Relaxed structures from a DFT study of these cases:
- an O vacancy near the interface of amorphous Al2O3 on amorphous InGaZn4O7
- an O vacancy with added 2 F near the interface of amorphous Al2O3 on amorphous InGaZn4O7

They can include metastable forms and reference structures, such as a clean host or a free molecule. Learned potentials proposed many of the starting structures, and made any amorphous part.

A periodic cell (Al52F2Ga11In11O154Zn44), relaxed in r2SCAN:
274
Lattice="11 0 0 0 11 0 0 0 25.5228" pbc="T T T"
Al 3.612 1.334 0.048
Zn 3.564 4.38 0.063
Zn 0.553 1.321 0.233
O 5.518 3.902 0.19
O 8.559 7.752 0.188
Zn 5.081 8.618 0.339
Al 10.681 4.558 0.364
Zn 2.262 6.951 0.365
Ga 6.604 0.477 0.525
Zn 10.511 7.872 0.498
O 6.965 9.704 0.57
In 7.545 5.803 0.667
O 3.205 8.828 0.781
Zn 8.603 2.267 1.448
O 5.989 7.194 1.414
O 2.987 5.593 1.452
O 3.96 1.842 1.706
O 10.415 1.538 1.85
O 6.85 1.339 2.129
O 7.758 3.946 2.08
O 0.864 7.591 2.115
In 7.73 8.437 2.125
O 10.848 4.455 2.155
In 5.696 3.185 2.287
Zn 4.459 6.512 2.39
Zn 1.348 5.69 2.587
O 8.648 6.569 2.557
Zn 2.365 8.886 2.627
Zn 10.727 10.87 2.805
O 9.534 9.345 2.957
O 1.676 10.665 3.038
Ga 3.049 0.94 3.062
Zn 0.328 2.761 3.182
O 4.868 4.871 3.333
In 8.938 4.804 3.643
Zn 10.491 7.685 3.56
O 3.793 7.903 3.627
O 6.948 9.576 3.656
O 2.163 2.427 3.803
O 4.401 10.97 3.832
Zn 6.305 0.612 3.864
O 5.477 2.503 4.395
Zn 5.256 8.955 4.448
O 1.95 5.461 4.451
Ga 8.645 10.012 4.602
O 10.2 3.357 4.721
In 3.423 3.84 4.681
O 10.284 0.158 4.793
Zn 5.737 5.752 4.838
O 0.926 8.373 4.867
O 9.951 6.298 5.029
Zn 2.606 7.297 5.083
Zn 1.018 10.319 5.243
O 7.563 5.012 5.282
O 7.672 0.437 5.355
O 6.356 7.384 5.572
Zn 4.312 0.539 5.705
In 0.378 4.825 5.752
O 8.925 8.636 5.796
Zn 9.443 1.579 5.91
Ga 8.131 6.859 5.912
O 4.65 4.663 6.103
O 2.458 0.254 6.175
In 6.457 3.244 6.181
O 5.073 9.766 6.212
O 1.852 3.588 6.648
In 10.752 7.955 6.619
O 3.278 7.735 6.833
Zn 6.659 10.802 6.916
O 5.417 1.465 7.047
Zn 1.542 1.659 7.018
O 8.211 2.474 7.138
Zn 5.371 8.159 7.249
O 0.591 6.171 7.423
O 0.786 9.527 7.437
Zn 2.849 9.61 7.402
O 10.725 1.501 7.582
O 8.757 6.894 7.731
Zn 4.691 5.122 7.985
O 6.259 4.043 8.213
Zn 2.366 6.798 8.219
O 6.773 9.611 8.428
Zn 9.716 2.883 8.53
Ga 1.993 3.845 8.512
O 5.606 6.763 8.539
Zn 4.253 1.198 8.578
Zn 0.069 10.862 8.628
Zn 7.004 2.349 8.78
Zn 7.306 5.633 8.849
O 2.577 2.127 8.877
Zn 10.251 5.737 8.93
O 3.866 10.312 8.921
O 3.125 5.136 9.128
In 8.368 8.509 9.163
O 8.801 4.485 9.334
O 0.404 4.026 9.388
O 9.532 10.157 9.671
O 2.359 7.755 9.832
O 5.706 1.4 9.935
O 8.571 2.058 10.061
Zn 5.706 10.233 10.066
O 10.429 7.17 10.226
O 1.178 10.987 10.248
O 7.534 7.081 10.425
Zn 5.53 7.287 10.396
In 2.855 9.623 10.686
Ga 8.563 0.382 10.795
In 2.16 1.712 10.971
Ga 1.075 7.287 11.029
Ga 8.429 3.702 11.091
Zn 3.475 5.119 11.221
O 4.772 8.852 11.242
O 6.608 3.921 11.345
Zn 0.413 4.437 11.344
O 7.193 10.353 11.331
Ga 5.418 2.489 11.383
Zn 10.793 10.006 11.397
O 3.714 3.197 11.482
Zn 8.985 6.963 11.737
O 3.494 0.324 11.818
O 9.611 4.967 11.827
O 4.943 6.153 11.943
O 1.71 5.799 12.023
O 1.198 8.828 12.026
O 0.73 2.701 12.116
O 9.771 0.442 12.164
O 9.411 8.667 12.627
Zn 6.471 5.318 12.768
O 8.472 2.684 12.87
Zn 4.755 7.863 12.976
Zn 7.751 9.593 13.014
O 5.651 1.642 13.124
Ga 10.199 2.008 13.079
Al 4.127 0.557 13.417
O 7.996 6.246 13.612
Zn 0.018 8.606 13.677
Zn 9.659 5.284 13.783
O 3.033 7.558 13.87
Al 2.016 6.101 13.989
Ga 7.129 2.452 14.1
Zn 1.582 2.747 14.118
Zn 4.324 3.277 14.082
O 6.342 8.36 14.095
O 2.766 4.475 14.204
O 0.219 6.687 14.188
O 0.239 1.268 14.336
O 3.191 1.698 14.27
O 6.181 4.09 14.34
O 10.571 3.755 14.374
O 4.245 10.031 14.374
O 7.254 10.656 14.606
O 1.263 9.632 14.803
Al 2.879 8.937 14.946
Al 7.553 7.336 14.968
Al 5.818 9.807 15.267
Al 0.436 0.04 15.489
O 7.848 1.926 15.734
O 9.003 7.892 15.817
Al 8.226 0.229 15.927
O 1.828 6.033 15.948
O 9.802 10.453 15.933
Al 0.191 6.703 16.005
Al 10.786 3.786 16.096
Al 2.982 4.51 16.142
Al 5.92 4.808 16.06
O 4.373 5.739 16.051
O 4.564 3.258 16.176
O 6.822 6.403 16.244
O 1.536 3.329 16.251
O 5.407 0.196 16.615
O 10.11 5.427 16.556
O 3.133 8.434 16.606
O 6.358 8.91 16.697
O 1.05 0.66 16.915
O 7.438 4.173 16.932
O 0.283 8.149 17.027
Al 9.73 8.996 16.952
Al 4.869 1.806 17.139
O 9.889 2.874 17.234
Al 3.531 6.566 17.442
Al 1.715 2.079 17.51
Al 7.993 2.556 17.515
Al 8.574 5.376 17.526
O 7.867 0.037 17.671
Al 6.489 7.511 17.836
Al 1.82 8.622 17.805
O 3.089 4.785 17.946
O 3.346 1.432 18.023
Al 6.254 10.242 17.97
O 6.186 2.443 18.188
O 5.011 6.74 18.502
O 7.818 6.587 18.559
O 2.379 7.224 18.648
O 9.525 9.432 18.679
O 1.63 10.049 18.765
O 1.14 2.948 18.925
F 4.088 9.755 18.96
Al 2.986 0.089 19.108
O 8.811 1.921 19.088
Al 10.23 3.085 19.093
O 9.175 4.566 19.081
O 6.321 8.884 19.139
Al 9.004 0.162 19.256
F 5.699 0.367 19.331
Al 2.535 4.23 19.506
Al 5.742 3.151 19.725
O 3.955 3.143 20.101
O 6.434 4.76 20.051
O 1.131 5.301 20.076
Al 5.177 6.013 20.113
Al 9.95 8.443 20.066
Al 8.172 5.595 20.151
O 10.623 0.278 20.345
O 0.661 8.314 20.301
Al 2.002 6.975 20.368
Al 5.012 8.755 20.424
O 9.303 6.946 20.493
Al 1.018 10.074 20.515
O 3.565 5.59 20.648
O 7.888 10.863 20.621
O 2.417 0.253 20.757
O 10.543 3.053 20.937
O 3.292 8.32 21.003
Al 6.298 0.44 21.053
O 5.931 2.152 21.174
O 5.813 7.258 21.19
Al 0.578 4.382 21.44
O 5.255 10.1 21.556
Al 10.737 1.478 21.705
O 9.519 9.137 21.668
Al 4.25 2.651 21.836
O 8.353 5.512 22.045
O 2.194 3.766 22.056
O 1.828 6.595 22.175
Al 9.019 7.265 22.216
Al 8.514 10.498 22.253
O 0.901 10.066 22.429
Al 3.279 5.331 22.532
Al 2.341 0.294 22.553
O 9.271 1.165 22.618
O 3.933 1.155 22.732
O 4.702 4.088 22.833
Al 2.977 8.051 22.754
O 6.849 0.352 22.94
O 1.093 1.62 22.914
O 10.784 4.79 22.99
O 7.635 7.909 23.04
Al 5.957 7.24 23.059
O 4.204 6.814 23.192
O 10.419 7.454 23.319
Al 5.022 10.562 23.339
O 7.539 3.376 23.441
Al 8.951 4.567 23.365
Al 10.617 9.26 23.442
O 3.242 9.845 23.481
Al 7.9 1.668 23.595
Al 0.813 6.333 23.688
Al 1.652 3.252 23.785
O 8.968 9.94 23.922
Al 6.025 4.229 24.014
O 5.733 8.901 24.041
O 2.275 5.074 24.122
O 6.517 5.892 24.216
O 1.929 7.863 24.232
Al 7.698 8.874 24.561
O 3.027 2.726 24.769
O 5.04 0.421 25.046
Al 2.109 9.56 25.022
O 0.394 3.138 25.118
O 9.072 4.723 25.148
O 0.288 9.507 25.146
O 7.995 1.435 25.306
O 2.166 0.308 25.518
O 0.348 6.127 25.461

A periodic cell (Al52F2Ga11In11O154Zn44), relaxed in r2SCAN:
274
Lattice="11 0 0 0 11 0 0 0 25.5228" pbc="T T T"
Al 3.646 1.365 0.014
Zn 3.572 4.433 0.094
Zn 0.565 1.336 0.206
O 5.514 3.941 0.198
O 8.569 7.725 0.217
Ga 6.718 0.514 0.437
Al 10.71 4.607 0.411
Zn 2.268 7.002 0.419
Zn 5.118 8.674 0.383
Zn 10.522 7.88 0.493
O 7.017 9.726 0.575
In 7.535 5.804 0.685
O 3.239 8.858 0.822
Zn 8.638 2.316 1.357
O 6.018 7.215 1.445
O 3 5.629 1.482
O 3.986 1.851 1.694
O 10.441 1.564 1.839
O 6.908 1.363 2.073
O 7.78 3.989 2.059
O 0.882 7.613 2.124
In 7.755 8.457 2.136
O 10.867 4.49 2.196
In 5.72 3.179 2.264
Zn 4.485 6.529 2.407
Zn 1.368 5.721 2.621
O 8.713 6.624 2.637
Zn 2.373 8.901 2.663
Zn 10.732 10.9 2.795
Ga 3.073 0.95 3.036
O 9.549 9.376 2.959
O 1.686 10.686 3.042
Zn 0.346 2.766 3.181
O 4.896 4.871 3.324
Zn 10.467 7.676 3.543
In 8.961 4.808 3.649
O 3.806 7.908 3.646
O 6.96 9.588 3.664
Zn 6.338 0.613 3.805
O 2.184 2.43 3.798
O 4.422 10.978 3.817
O 5.514 2.498 4.373
Zn 5.272 8.964 4.449
O 1.969 5.461 4.474
Ga 8.667 10.023 4.609
O 10.213 3.352 4.726
In 3.448 3.842 4.653
O 10.303 0.169 4.796
Zn 5.755 5.753 4.836
O 0.938 8.375 4.849
O 9.973 6.294 5.075
Zn 2.617 7.296 5.094
Zn 1.04 10.324 5.213
O 7.683 0.446 5.348
O 7.577 5.009 5.279
O 6.369 7.384 5.574
Zn 4.325 0.543 5.682
In 0.392 4.815 5.766
O 8.939 8.639 5.8
Zn 9.449 1.588 5.901
Ga 8.146 6.859 5.91
O 4.66 4.655 6.091
O 2.47 0.25 6.174
In 6.468 3.238 6.167
O 5.066 9.765 6.214
In 10.774 7.946 6.601
O 1.853 3.576 6.661
O 3.283 7.727 6.843
Zn 6.661 10.798 6.898
O 5.418 1.464 7.04
Zn 1.539 1.65 7.009
O 8.212 2.467 7.137
Zn 5.377 8.152 7.243
O 0.599 6.164 7.442
O 0.798 9.509 7.447
Zn 2.86 9.608 7.39
O 10.726 1.496 7.583
O 8.745 6.883 7.735
Zn 4.684 5.109 7.974
O 6.254 4.034 8.203
Zn 2.37 6.793 8.228
O 6.771 9.608 8.417
Zn 9.706 2.872 8.525
Ga 1.983 3.835 8.518
O 5.591 6.752 8.535
Zn 4.243 1.188 8.56
Zn 0.056 10.848 8.611
Zn 6.986 2.334 8.765
Zn 7.298 5.627 8.834
O 2.578 2.123 8.893
Zn 10.238 5.725 8.921
O 3.865 10.305 8.924
O 3.124 5.119 9.134
In 8.365 8.5 9.149
O 8.789 4.474 9.326
O 0.396 4.005 9.399
O 9.521 10.152 9.672
O 5.685 1.394 9.929
O 2.362 7.735 9.851
Zn 5.696 10.222 10.049
O 8.554 2.045 10.052
O 10.409 7.158 10.223
O 1.17 10.979 10.232
O 7.516 7.079 10.416
Zn 5.514 7.282 10.388
In 2.845 9.617 10.68
Ga 8.553 0.377 10.801
In 2.134 1.706 10.967
Ga 1.054 7.277 11.022
Ga 8.402 3.68 11.076
Zn 3.45 5.109 11.211
O 4.76 8.846 11.246
O 6.585 3.907 11.336
Zn 0.387 4.404 11.348
O 7.167 10.366 11.329
Ga 5.4 2.471 11.38
Zn 10.788 10.011 11.376
O 3.699 3.188 11.54
Zn 8.964 6.946 11.721
O 3.45 0.319 11.831
O 9.583 4.936 11.814
O 4.919 6.138 11.931
O 1.67 5.781 12.015
O 1.172 8.822 12.015
O 9.771 0.436 12.164
O 0.716 2.677 12.153
O 9.37 8.653 12.614
Zn 6.449 5.308 12.755
O 8.42 2.633 12.862
Zn 4.7 7.832 12.965
Zn 7.717 9.571 12.991
O 5.611 1.624 13.128
Ga 10.16 1.998 13.114
Al 4.094 0.535 13.426
O 7.976 6.233 13.594
Zn 10.981 8.597 13.644
Zn 9.628 5.268 13.758
O 2.97 7.53 13.849
Zn 4.284 3.277 14.016
Al 1.934 6.083 13.962
Ga 7.086 2.431 14.102
Zn 1.56 2.686 14.116
O 6.318 8.294 14.091
O 2.707 4.452 14.173
O 0.137 6.679 14.154
O 3.186 1.664 14.33
O 6.164 4.082 14.324
O 4.199 9.97 14.325
O 0.192 1.238 14.383
O 10.467 3.711 14.364
O 7.207 10.604 14.595
O 1.207 9.598 14.812
Al 2.827 8.898 14.935
Al 7.567 7.302 14.964
Al 5.771 9.729 15.206
Al 0.35 10.983 15.512
O 7.737 1.876 15.764
O 9.057 7.827 15.825
O 1.722 6.017 15.884
Al 8.116 0.176 15.961
Al 5.855 4.771 16.049
O 4.331 5.747 15.982
Al 0.084 6.732 15.991
O 9.703 10.424 15.958
O 4.555 3.282 16.139
Al 10.692 3.783 16.083
Al 2.899 4.517 16.065
O 1.444 3.284 16.189
O 6.871 6.338 16.253
O 5.308 0.152 16.519
O 10.027 5.417 16.562
O 3.147 8.41 16.596
O 6.325 8.851 16.663
O 0.923 0.512 17.006
Al 4.791 1.788 17.042
O 7.306 4.115 17.024
Al 9.725 8.97 16.977
O 0.31 8.173 17.07
O 9.792 2.857 17.213
Al 1.572 2.01 17.423
Al 3.531 6.539 17.411
Al 7.9 2.498 17.54
Al 8.463 5.356 17.526
O 7.714 10.966 17.712
O 2.976 4.803 17.837
Al 6.421 7.452 17.817
O 3.237 1.569 17.909
Al 1.883 8.644 17.853
Al 6.083 10.2 17.883
O 6.073 2.265 18.229
O 5.029 6.556 18.44
O 7.756 6.587 18.608
O 2.444 7.216 18.653
O 9.486 9.399 18.689
O 1.023 2.94 18.821
O 2.127 10.051 18.859
O 8.778 1.833 19.06
Al 10.146 3.04 19.086
O 9.119 4.535 19.085
O 5.977 8.876 19.07
F 4.836 10.993 19.099
Al 3.145 0.409 19.235
Al 8.952 0.089 19.287
Al 2.353 4.175 19.31
Al 5.545 3.125 19.688
O 3.747 3.275 20.015
O 6.382 4.671 20.084
O 1.156 5.268 20.105
Al 5.2 5.998 20.12
Al 10.034 8.446 20.069
Al 8.176 5.581 20.182
O 0.758 8.37 20.175
O 10.691 0.214 20.298
Al 2.104 6.953 20.375
O 9.357 6.943 20.474
Al 1.182 10.098 20.498
Al 5.104 8.78 20.626
O 7.838 10.733 20.648
O 3.598 5.732 20.718
O 2.42 0.458 20.833
O 5.368 1.907 20.938
O 10.574 2.982 20.924
O 3.355 8.443 21.022
O 5.892 7.249 21.202
Al 6.473 0.645 21.32
Al 0.603 4.31 21.452
F 7.622 2.113 21.603
O 5.342 10.208 21.612
Al 10.791 1.399 21.701
O 9.603 9.108 21.678
Al 3.962 2.683 21.825
O 2.24 3.708 22.096
O 8.393 5.529 22.054
O 1.846 6.674 22.171
Al 9.064 7.278 22.206
Al 8.557 10.411 22.311
O 0.988 10.038 22.416
Al 3.332 5.378 22.539
Al 2.345 0.323 22.659
O 9.44 0.974 22.709
O 4.712 4.08 22.8
Al 2.994 8.096 22.776
O 3.871 1.22 22.915
O 1.084 1.63 22.984
O 10.832 4.767 22.993
O 7.666 7.92 23.027
O 6.907 0.317 23.082
Al 5.991 7.242 23.097
O 4.232 6.861 23.193
O 10.455 7.437 23.334
Al 7.995 1.757 23.43
Al 8.981 4.634 23.422
Al 5.048 10.576 23.401
Al 10.68 9.247 23.457
O 3.289 9.845 23.52
O 7.598 3.478 23.607
Al 0.867 6.348 23.7
Al 1.634 3.287 23.839
Al 6.022 4.244 24.014
O 9.026 9.846 23.962
O 2.299 5.111 24.097
O 5.771 8.889 24.074
O 6.514 5.913 24.234
O 1.966 7.88 24.259
Al 7.722 8.849 24.586
O 2.99 2.793 24.857
O 5.077 0.412 25.09
Al 2.152 9.573 25.059
O 8.088 1.476 25.208
O 0.38 3.179 25.158
O 9.128 4.837 25.188
O 0.333 9.514 25.162
O 2.193 0.333 25.489
O 0.406 6.151 25.479

A periodic cell (Al52F2Ga11In11O154Zn44), relaxed in r2SCAN:
274
Lattice="11 0 0 0 11 0 0 0 25.5228" pbc="T T T"
O 2.24 0.259 0.1
Al 3.651 1.312 0.098
Zn 3.649 4.315 0.149
O 5.591 3.837 0.197
O 8.622 7.753 0.213
Zn 2.392 6.844 0.262
Al 10.694 4.599 0.436
Zn 5.135 8.63 0.358
Ga 6.683 0.482 0.488
Zn 10.573 7.868 0.559
O 7.031 9.707 0.563
In 7.575 5.796 0.681
O 3.252 8.748 0.796
Zn 8.676 2.242 1.429
O 6.02 7.195 1.415
O 3.033 5.566 1.474
O 4.016 1.846 1.741
O 10.485 1.516 1.774
O 6.915 1.309 2.114
O 7.823 3.913 2.075
In 7.77 8.433 2.126
O 10.847 4.496 2.225
O 0.873 7.595 2.17
In 5.778 3.156 2.293
Zn 4.503 6.51 2.402
Zn 1.383 5.715 2.589
O 8.616 6.545 2.575
Zn 2.405 8.849 2.618
Zn 10.745 10.863 2.721
O 9.576 9.331 2.952
Ga 3.074 0.926 3.056
Zn 0.345 2.735 3.136
O 1.706 10.63 3.06
O 4.92 4.853 3.316
In 8.97 4.784 3.647
Zn 10.523 7.691 3.61
O 3.828 7.886 3.644
O 6.986 9.577 3.651
O 2.176 2.401 3.809
O 4.416 10.961 3.85
Zn 6.326 0.597 3.857
O 5.539 2.493 4.379
Zn 5.314 8.923 4.447
O 1.99 5.452 4.454
In 3.46 3.822 4.636
Ga 8.688 10.019 4.592
O 10.227 3.32 4.721
O 10.315 0.164 4.754
Zn 5.775 5.724 4.833
O 0.958 8.377 4.922
O 9.978 6.288 5.028
Zn 2.635 7.286 5.093
Zn 1.079 10.337 5.088
O 7.597 4.992 5.293
O 7.708 0.435 5.353
O 6.375 7.362 5.566
Zn 4.296 0.458 5.733
In 0.406 4.804 5.731
O 8.956 8.629 5.78
Zn 9.462 1.587 5.883
Ga 8.155 6.851 5.896
O 4.658 4.642 6.084
O 2.429 0.184 6.204
In 6.47 3.22 6.177
O 5.143 9.741 6.203
In 10.768 7.953 6.643
O 1.847 3.558 6.655
O 3.28 7.734 6.848
Zn 6.694 10.799 6.914
O 5.407 1.444 7.03
Zn 1.537 1.635 7.002
O 8.211 2.441 7.149
Zn 5.349 8.141 7.242
O 0.601 6.138 7.42
Zn 2.762 9.573 7.458
O 10.722 1.488 7.58
O 0.769 9.419 7.637
O 8.759 6.892 7.721
Zn 4.68 5.098 7.966
O 6.255 4.031 8.202
Zn 2.364 6.78 8.222
Zn 9.703 2.863 8.53
Ga 1.971 3.827 8.508
O 5.573 6.75 8.533
O 6.791 9.64 8.458
Zn 4.244 1.182 8.558
Zn 0.03 10.87 8.641
Zn 6.999 2.334 8.775
Zn 7.286 5.634 8.83
O 2.578 2.119 8.884
Zn 10.243 5.711 8.896
O 3.858 10.298 8.916
O 3.117 5.109 9.123
In 8.383 8.508 9.142
O 8.786 4.479 9.313
O 0.398 4.002 9.418
O 9.497 10.177 9.715
O 5.681 1.418 9.925
O 2.409 7.709 9.858
O 8.565 2.059 10.082
Zn 5.701 10.244 10.072
O 10.409 7.16 10.18
O 1.169 0.009 10.252
O 7.494 7.086 10.388
Zn 5.485 7.305 10.383
In 2.835 9.628 10.675
Ga 8.544 0.395 10.855
In 2.152 1.729 10.965
Ga 1.05 7.284 10.984
Ga 8.402 3.713 11.071
Zn 3.437 5.14 11.194
O 6.582 3.947 11.317
O 4.751 8.868 11.254
Ga 5.407 2.503 11.367
Zn 0.382 4.434 11.365
Zn 10.791 10.035 11.377
O 7.12 10.454 11.399
O 3.704 3.221 11.525
Zn 8.947 6.949 11.673
O 3.484 0.34 11.802
O 9.573 4.98 11.811
O 4.88 6.184 11.948
O 1.668 5.819 12.035
O 1.159 8.814 11.983
O 9.786 0.451 12.21
O 0.719 2.693 12.15
O 9.307 8.666 12.534
Zn 6.434 5.354 12.723
O 8.427 2.69 12.866
Zn 4.647 7.886 12.987
Zn 7.658 9.56 13.01
O 5.623 1.676 13.135
Ga 10.153 2.042 13.1
Al 4.102 0.592 13.403
O 7.934 6.289 13.588
Zn 10.873 8.585 13.595
Zn 9.588 5.353 13.766
Zn 4.307 3.316 13.986
Al 1.956 6.144 13.977
O 2.956 7.624 13.971
Ga 7.102 2.477 14.115
Zn 1.552 2.783 14.076
O 6.238 8.346 14.101
O 3.146 1.737 14.235
O 2.773 4.536 14.172
O 0.161 6.728 14.195
O 10.532 3.849 14.315
O 6.19 4.14 14.302
O 4.162 10.065 14.353
O 0.072 1.432 14.517
O 1.068 9.72 14.586
O 7.236 10.571 14.642
Al 2.688 9.093 14.898
Al 7.471 7.346 14.955
Al 5.739 9.792 15.27
Al 0.332 0.047 15.449
O 7.775 1.887 15.757
O 8.9 7.98 15.76
O 1.782 6.019 15.924
Al 8.123 0.18 15.997
Al 10.719 3.771 16.035
Al 5.914 4.808 16.035
Al 0.167 6.681 16.007
O 4.615 3.329 16.085
Al 2.934 4.54 16.057
O 4.346 5.772 16.131
O 9.776 10.52 16.098
O 1.485 3.344 16.168
O 6.816 6.399 16.266
O 5.371 0.247 16.504
O 10.065 5.418 16.539
O 2.684 9.156 16.65
O 1.359 0.545 16.736
O 6.1 8.851 16.737
O 7.444 4.17 16.898
Al 4.915 1.879 17.048
Al 9.642 8.965 16.968
O 0.184 8.076 17.09
O 9.893 2.814 17.195
Al 1.734 2.111 17.404
Al 7.973 2.564 17.505
Al 8.559 5.363 17.536
Al 2.831 10.742 17.565
O 3.356 1.477 17.749
Al 3.684 6.234 17.701
O 7.71 10.883 17.696
O 3.051 4.596 17.928
Al 6.472 7.476 17.879
Al 6 10.202 18.013
Al 1.584 8.536 18.115
O 6.173 2.464 18.176
F 4.198 9.992 18.406
O 5.147 6.496 18.608
O 7.849 6.576 18.596
O 2.537 7.173 18.605
O 9.419 9.32 18.679
O 1.097 2.868 18.833
O 1.761 10.147 18.821
O 8.769 1.839 19.023
Al 10.21 2.982 19.083
O 9.185 4.49 19.059
Al 8.881 0.057 19.235
O 6.182 8.807 19.186
F 5.736 0.378 19.394
Al 2.468 3.998 19.46
Al 5.74 3.077 19.762
O 0.763 8.314 19.989
Al 10.006 8.394 20.044
O 3.939 3.127 20.104
O 6.521 4.654 20.137
O 1.244 5.19 20.099
Al 8.255 5.534 20.178
O 10.463 0.126 20.26
Al 5.295 5.908 20.271
Al 2.155 6.869 20.38
Al 1.054 10.226 20.438
O 9.453 6.848 20.5
Al 5.085 8.678 20.584
O 7.838 10.771 20.64
O 3.644 5.616 20.743
O 10.635 2.955 20.911
O 3.333 8.32 20.987
Al 6.286 0.416 21.104
O 1.722 0.771 21.063
O 5.876 2.118 21.229
O 5.895 7.202 21.293
Al 0.628 4.29 21.472
Al 10.97 1.34 21.626
O 9.54 9.032 21.642
O 5.253 10.072 21.623
Al 4.159 2.62 21.859
O 2.224 3.652 22.141
O 8.397 5.487 22.058
O 1.834 6.602 22.168
Al 9.053 7.242 22.212
Al 8.616 10.475 22.202
O 0.949 9.889 22.414
O 9.385 1.117 22.54
Al 3.333 5.33 22.593
Al 2.248 0.307 22.692
O 3.884 1.099 22.737
O 4.725 4.063 22.848
Al 2.952 8.08 22.762
O 6.903 0.347 22.954
O 10.832 4.742 23
O 7.681 7.847 23.101
O 4.205 6.851 23.233
Al 5.987 7.222 23.154
O 10.432 7.403 23.345
O 1 1.538 23.352
O 7.613 3.34 23.437
Al 8.999 4.548 23.384
Al 5.022 10.557 23.38
Al 8.022 1.627 23.55
Al 10.672 9.192 23.481
O 3.246 9.827 23.534
Al 0.825 6.31 23.701
Al 1.675 3.256 23.907
O 9.036 9.913 23.888
Al 6.077 4.164 24.012
O 2.321 5.088 24.148
O 5.772 8.896 24.064
O 6.518 5.841 24.25
O 1.92 7.851 24.242
Al 7.768 8.87 24.569
O 3.097 2.715 24.812
O 5.082 0.418 25.064
Al 2.151 9.53 25.085
O 9.11 4.739 25.16
O 0.325 9.515 25.178
O 8.096 1.411 25.276
O 0.487 3.224 25.267
Zn 0.535 1.265 25.498
O 0.396 6.136 25.494
